Relaxed surfaces of Ca6Au5 (Immm)

Miller indices refer to the conventional cell with roughly a = 5.1 Å, b = 7.3 Å, c = 15.4 Å. A slab's termination, or an adsorbate's site, needn't be the most stable one. Unless it was free, the lattice is the bulk crystal's, which may come from another functional.

A (001) slab (5 Au and 6 Ca atoms), relaxed in RPBE with the first 4 atoms held:
11
Lattice="5.223 0 0 0 7.3976 0 0 0 20.3416" pbc="T T F"
Au 0 0 10.141
Au 0 3.699 10.055
Ca 2.612 1.831 10.157
Ca 2.612 5.566 10.157
Ca 0 1.79 7.571
Ca 0 5.607 7.571
Au 2.612 0 7.66
Au 2.612 0 12.62
Au 2.612 3.699 12.619
Ca 0 1.855 12.714
Ca 0 5.542 12.714

A (001) slab (20 Au and 24 Ca atoms), relaxed in r2SCAN:
44
Lattice="5.0936 0 0 0 14.4204 0 0 0 30.2991" pbc="T T F"
Ca 0 5.366 7.642
Ca 0 9.055 7.642
Au 2.547 7.21 7.822
Ca 2.547 1.88 9.884
Ca 2.547 12.54 9.884
Au 0 3.673 10.135
Au 0 7.21 10.056
Au 0 10.748 10.135
Au 0 0 10.212
Ca 2.547 5.443 10.205
Ca 2.547 8.978 10.205
Au 2.547 0 12.496
Ca 0 1.81 12.561
Au 2.547 3.506 12.559
Ca 0 5.386 12.644
Ca 0 9.035 12.644
Au 2.547 10.915 12.559
Ca 0 12.611 12.561
Au 2.547 7.21 12.723
Ca 2.547 1.783 15.15
Au 0 3.56 15.15
Ca 2.547 5.328 15.15
Ca 2.547 9.092 15.15
Au 0 10.86 15.15
Ca 2.547 12.638 15.15
Au 2.547 7.21 17.576
Ca 0 1.81 17.738
Au 2.547 3.506 17.74
Ca 0 5.386 17.655
Ca 0 9.035 17.655
Au 2.547 10.915 17.74
Ca 0 12.611 17.738
Au 2.547 0 17.803
Au 0 0 20.087
Ca 2.547 5.443 20.094
Ca 2.547 8.978 20.094
Au 0 3.673 20.164
Au 0 7.21 20.243
Au 0 10.748 20.164
Ca 2.547 1.88 20.415
Ca 2.547 12.54 20.415
Au 2.547 7.21 22.477
Ca 0 5.366 22.657
Ca 0 9.055 22.657

A (001) slab (10 Au and 12 Ca atoms), relaxed in r2SCAN with the first 7 atoms held:
22
Lattice="5.0936 0 0 0 7.2102 0 0 0 27.7911" pbc="T T F"
Au 2.547 0 12.642
Ca 0 1.816 12.589
Au 2.547 3.605 12.591
Ca 0 5.394 12.589
Ca 2.547 1.828 15.15
Au 0 3.605 15.15
Ca 2.547 5.382 15.15
Ca 0 1.737 7.514
Ca 0 5.473 7.514
Au 2.547 0 7.742
Au 0 3.605 9.905
Au 0 0 10.03
Ca 2.547 1.816 10.098
Ca 2.547 5.394 10.098
Au 2.547 0 17.737
Ca 0 1.818 17.658
Ca 0 5.392 17.658
Au 2.547 3.605 17.774
Au 0 0 20.002
Au 0 3.605 20.038
Ca 2.547 1.808 20.266
Ca 2.547 5.402 20.266

A (100) slab (25 Au and 30 Ca atoms), relaxed in r2SCAN:
55
Lattice="7.2102 0 0 0 15.2791 0 0 0 25.2072" pbc="T T F"
Ca 1.783 0 7.419
Ca 5.427 0 7.419
Ca 1.836 5.042 7.506
Ca 5.374 5.042 7.506
Ca 1.836 10.237 7.506
Ca 5.374 10.237 7.506
Au 3.605 2.491 7.722
Au 0 2.565 7.727
Au 3.605 7.64 7.682
Au 0 12.714 7.727
Au 3.605 12.788 7.722
Au 0 0 9.951
Au 0 5.119 9.967
Au 3.605 5.07 10.005
Au 0 10.16 9.967
Au 3.605 10.209 10.005
Ca 1.796 2.544 10.106
Ca 5.414 2.544 10.106
Ca 1.808 7.64 10.054
Ca 5.402 7.64 10.054
Ca 1.796 12.735 10.106
Ca 5.414 12.735 10.106
Ca 1.763 0 12.604
Ca 5.448 0 12.604
Au 3.605 2.497 12.604
Au 0 2.572 12.604
Ca 1.81 5.085 12.604
Ca 5.4 5.085 12.604
Au 3.605 7.64 12.604
Ca 1.81 10.194 12.604
Ca 5.4 10.194 12.604
Au 0 12.707 12.604
Au 3.605 12.782 12.604
Ca 1.796 2.544 15.101
Ca 5.414 2.544 15.101
Ca 1.796 12.735 15.101
Ca 5.414 12.735 15.101
Au 0 5.119 15.24
Au 3.605 5.07 15.202
Ca 1.808 7.64 15.154
Ca 5.402 7.64 15.154
Au 0 10.16 15.24
Au 3.605 10.209 15.202
Au 0 0 15.256
Au 3.605 2.491 17.485
Au 0 2.565 17.481
Au 3.605 7.64 17.525
Au 0 12.714 17.481
Au 3.605 12.788 17.485
Ca 1.836 5.042 17.702
Ca 5.374 5.042 17.702
Ca 1.836 10.237 17.702
Ca 5.374 10.237 17.702
Ca 1.783 0 17.789
Ca 5.427 0 17.789

A (011) slab (10 Au and 12 Ca atoms), relaxed in r2SCAN:
22
Lattice="5.0936 0 0 2.5468 8.4474 0 0 0 26.9622" pbc="T T F"
Ca 2.547 1.841 7.611
Au 2.547 4.64 8.443
Ca 2.547 7.658 8.598
Au 5.094 2.174 9.229
Ca 5.094 5.264 9.675
Au 2.547 0.002 10.116
Ca 2.547 2.965 10.922
Au 2.547 6.033 11.286
Ca 5.094 0.661 11.839
Au 5.094 3.775 12.385
Ca 5.094 6.854 12.867
Ca 2.547 4.671 14.096
Au 2.547 7.749 14.577
Ca 5.094 2.416 15.123
Au 5.094 5.491 15.676
Ca 2.547 0.112 16.04
Au 2.547 3.075 16.846
Ca 2.547 6.26 17.287
Au 5.094 0.903 17.734
Ca 5.094 3.866 18.364
Au 5.094 6.885 18.52
Ca 2.547 1.236 19.351

A (112) slab (15 Au and 18 Ca atoms), relaxed in r2SCAN:
33
Lattice="8.8279 0 0 -1.475 8.6988 0 0 0 25.372" pbc="T T F"
Ca -0.154 1.325 7.602
Ca 5.768 6.439 8.095
Au 6.87 3.597 8.182
Ca 4.026 3.02 8.514
Au 5.907 0.495 8.63
Ca 1.48 8.4 9.21
Au 3.08 5.818 9.278
Ca 0.124 5.068 9.725
Au 1.456 2.275 9.876
Au 7.373 8.064 10.032
Ca 7.26 2.041 10.728
Ca 4.461 7.568 11.239
Au 4.249 1.514 11.375
Ca 2.982 4.238 11.748
Au 1.481 6.966 11.861
Ca 1.413 0.961 12.538
Au 0.006 3.725 12.686
Ca 7.426 6.488 12.834
Au 7.358 0.484 13.511
Ca 5.857 3.211 13.624
Au 4.59 5.936 13.997
Ca 2.903 8.58 14.133
Ca 1.578 5.409 14.644
Au -0.009 8.084 15.34
Au 7.383 5.175 15.496
Ca -0.113 2.382 15.647
Au 5.758 1.632 16.094
Ca 5.884 7.749 16.162
Au 2.932 6.955 16.742
Ca 4.813 4.43 16.858
Au 1.969 3.853 17.19
Ca 3.071 1.011 17.277
Ca 0.165 6.125 17.77
